Relaxed structures: monolayer HfSe2 on Tl(0001)

The learned potential PET-MAD placed the sheet on the contact. DFT then relaxed the sheet and the contact's outer planes.

The sheet on a slab of the contact (Hf14Se28Tl64), relaxed in r2SCAN+rVV10:
106
Lattice="-11.2634 -6.5029 0 3.7545 -13.0059 0 0 0 28.6163" pbc="T T F"
Tl -2.894 -16.528 7.176
Tl -6.414 -15.715 7.176
Tl -0.313 -14.09 7.176
Tl -3.833 -13.277 7.176
Tl -7.353 -12.464 7.176
Tl 2.268 -11.651 7.176
Tl -1.251 -10.838 7.176
Tl -4.771 -10.025 7.176
Tl -8.291 -9.213 7.176
Tl 1.33 -8.4 7.176
Tl -2.19 -7.587 7.176
Tl -5.71 -6.774 7.176
Tl -9.23 -5.961 7.176
Tl 0.391 -5.148 7.176
Tl -3.129 -4.335 7.176
Tl -0.547 -1.897 7.176
Tl -4.928 -17.07 9.904
Tl -2.346 -14.632 9.904
Tl -5.866 -13.819 9.904
Tl 0.235 -12.193 9.904
Tl -3.285 -11.38 9.904
Tl -6.805 -10.567 9.904
Tl 2.816 -9.754 9.904
Tl -0.704 -8.941 9.904
Tl -4.224 -8.129 9.904
Tl -7.744 -7.316 9.904
Tl 1.877 -6.503 9.904
Tl -1.643 -5.69 9.904
Tl -5.162 -4.877 9.904
Tl 0.939 -3.252 9.904
Tl -2.581 -2.439 9.904
Tl 0 0 9.904
Tl -2.894 -16.528 12.542
Tl -6.414 -15.715 12.542
Tl -0.313 -14.09 12.542
Tl -3.833 -13.277 12.542
Tl -7.353 -12.464 12.542
Tl 2.268 -11.651 12.542
Tl -1.251 -10.838 12.542
Tl -4.771 -10.025 12.542
Tl -8.291 -9.213 12.542
Tl 1.33 -8.4 12.542
Tl -2.19 -7.587 12.542
Tl -5.71 -6.774 12.542
Tl -9.23 -5.961 12.542
Tl 0.391 -5.148 12.542
Tl -3.129 -4.335 12.542
Tl -0.547 -1.897 12.542
Tl -4.727 -16.869 15.332
Tl -8.263 -16.171 15.322
Tl -2.137 -14.435 15.349
Tl -5.686 -13.648 15.35
Tl -9.178 -12.934 15.312
Tl 0.411 -12.076 15.34
Tl -3.14 -11.185 15.321
Tl -6.638 -10.374 15.338
Tl -0.53 -8.84 15.277
Tl -4.06 -7.917 15.28
Tl -7.561 -7.095 15.331
Tl -1.412 -5.584 15.284
Tl -4.938 -4.662 15.297
Tl -7.304 -19.387 15.369
Tl -10.098 -9.652 15.354
Tl -2.332 -2.316 15.353
Se -5.654 -18.171 18.344
Se -7.532 -14.903 18.349
Se -3.78 -14.909 18.346
Se 1.854 -11.652 18.345
Se -0.036 -14.911 18.354
Se -9.42 -11.661 18.368
Se -5.656 -11.658 18.359
Se -1.899 -11.65 18.361
Se -7.535 -8.423 18.366
Se -3.776 -8.411 18.396
Se -0.024 -8.398 18.386
Se -5.658 -5.168 18.378
Se -1.913 -5.161 18.392
Se -0.037 -1.914 18.35
Hf -7.538 -19.247 19.933
Hf -5.662 -15.997 19.937
Hf -3.776 -12.745 19.949
Hf -0.019 -12.745 19.942
Hf -1.908 -15.996 19.952
Hf -7.534 -12.739 19.954
Hf -9.418 -9.487 19.952
Hf -5.659 -9.494 19.968
Hf -1.893 -9.496 19.975
Hf 1.859 -9.493 19.951
Hf -7.546 -6.245 19.953
Hf -3.783 -6.242 19.984
Hf -0.023 -6.234 19.977
Hf -1.906 -2.983 19.956
Se -7.528 -17.085 21.485
Se -3.789 -17.08 21.488
Se -5.654 -13.835 21.485
Se -1.9 -13.827 21.489
Se 1.853 -13.821 21.492
Se -7.543 -10.58 21.5
Se -3.781 -10.588 21.503
Se -0.012 -10.585 21.499
Se -9.424 -7.324 21.493
Se -5.673 -7.329 21.509
Se -1.901 -7.328 21.518
Se 1.861 -7.33 21.501
Se -3.788 -4.063 21.505
Se -0.031 -4.063 21.506

The sheet on a slab of the contact (Hf14Se28Tl80), relaxed in r2SCAN+rVV10:
122
Lattice="-11.2634 -6.5029 0 3.7545 -13.0059 0 0 0 31.4182" pbc="T T F"
Tl -4.928 -17.07 7.294
Tl -2.346 -14.632 7.294
Tl -5.866 -13.819 7.294
Tl 0.235 -12.193 7.294
Tl -3.285 -11.38 7.294
Tl -6.805 -10.567 7.294
Tl 2.816 -9.754 7.294
Tl -0.704 -8.941 7.294
Tl -4.224 -8.129 7.294
Tl -7.744 -7.316 7.294
Tl 1.877 -6.503 7.294
Tl -1.643 -5.69 7.294
Tl -5.162 -4.877 7.294
Tl 0.939 -3.252 7.294
Tl -2.581 -2.439 7.294
Tl 0 0 7.294
Tl -2.894 -16.528 10.01
Tl -6.414 -15.715 10.01
Tl -0.313 -14.09 10.01
Tl -3.833 -13.277 10.01
Tl -7.353 -12.464 10.01
Tl 2.268 -11.651 10.01
Tl -1.251 -10.838 10.01
Tl -4.771 -10.025 10.01
Tl -8.291 -9.213 10.01
Tl 1.33 -8.4 10.01
Tl -2.19 -7.587 10.01
Tl -5.71 -6.774 10.01
Tl -9.23 -5.961 10.01
Tl 0.391 -5.148 10.01
Tl -3.129 -4.335 10.01
Tl -0.547 -1.897 10.01
Tl -4.928 -17.07 12.653
Tl -2.346 -14.632 12.653
Tl -5.866 -13.819 12.653
Tl 0.235 -12.193 12.653
Tl -3.285 -11.38 12.653
Tl -6.805 -10.567 12.653
Tl 2.816 -9.754 12.653
Tl -0.704 -8.941 12.653
Tl -4.224 -8.129 12.653
Tl -7.744 -7.316 12.653
Tl 1.877 -6.503 12.653
Tl -1.643 -5.69 12.653
Tl -5.162 -4.877 12.653
Tl 0.939 -3.252 12.653
Tl -2.581 -2.439 12.653
Tl 0 0 12.653
Tl -2.894 -16.528 15.32
Tl -6.414 -15.715 15.32
Tl -0.313 -14.09 15.32
Tl -3.833 -13.277 15.32
Tl -7.353 -12.464 15.32
Tl 2.268 -11.651 15.32
Tl -1.251 -10.838 15.32
Tl -4.771 -10.025 15.32
Tl -8.291 -9.213 15.32
Tl 1.33 -8.4 15.32
Tl -2.19 -7.587 15.32
Tl -5.71 -6.774 15.32
Tl -9.23 -5.961 15.32
Tl 0.391 -5.148 15.32
Tl -3.129 -4.335 15.32
Tl -0.547 -1.897 15.32
Tl -0.585 -8.839 18.049
Tl -4.114 -7.934 18.042
Tl -1.479 -5.588 18.045
Tl -5.017 -4.689 18.048
Tl -7.372 -19.379 18.149
Tl -4.8 -16.864 18.098
Tl -8.327 -16.147 18.097
Tl -2.199 -14.459 18.117
Tl -5.741 -13.637 18.118
Tl -9.237 -12.907 18.077
Tl 0.357 -12.088 18.121
Tl -3.181 -11.203 18.096
Tl -6.684 -10.369 18.106
Tl -10.16 -9.643 18.113
Tl -7.63 -7.098 18.087
Tl -2.402 -2.336 18.112
Se -5.654 -18.168 21.058
Se -7.532 -14.9 21.066
Se -3.78 -14.906 21.064
Se -0.038 -14.907 21.072
Se -9.421 -11.659 21.086
Se -5.656 -11.655 21.076
Se -1.9 -11.646 21.079
Se 1.853 -11.648 21.06
Se -7.536 -8.421 21.082
Se -3.777 -8.407 21.114
Se -0.024 -8.394 21.104
Se -5.658 -5.165 21.098
Se -1.915 -5.157 21.111
Se -0.039 -1.911 21.065
Hf -7.54 -19.245 22.65
Hf -5.664 -15.997 22.657
Hf -1.912 -15.994 22.674
Hf -7.534 -12.737 22.675
Hf -3.777 -12.744 22.671
Hf -0.02 -12.742 22.663
Hf -9.419 -9.481 22.671
Hf -5.661 -9.492 22.689
Hf -1.894 -9.494 22.696
Hf 1.86 -9.492 22.671
Hf -7.55 -6.243 22.672
Hf -3.787 -6.239 22.706
Hf -0.023 -6.23 22.699
Hf -1.908 -2.977 22.676
Se -7.527 -17.082 24.205
Se -3.789 -17.077 24.208
Se -5.654 -13.832 24.205
Se -1.899 -13.822 24.209
Se 1.854 -13.815 24.21
Se -7.545 -10.575 24.218
Se -3.781 -10.583 24.222
Se -0.011 -10.58 24.218
Se -9.425 -7.319 24.212
Se -5.674 -7.325 24.228
Se -1.901 -7.323 24.237
Se 1.862 -7.326 24.22
Se -3.787 -4.058 24.224
Se -0.03 -4.057 24.224
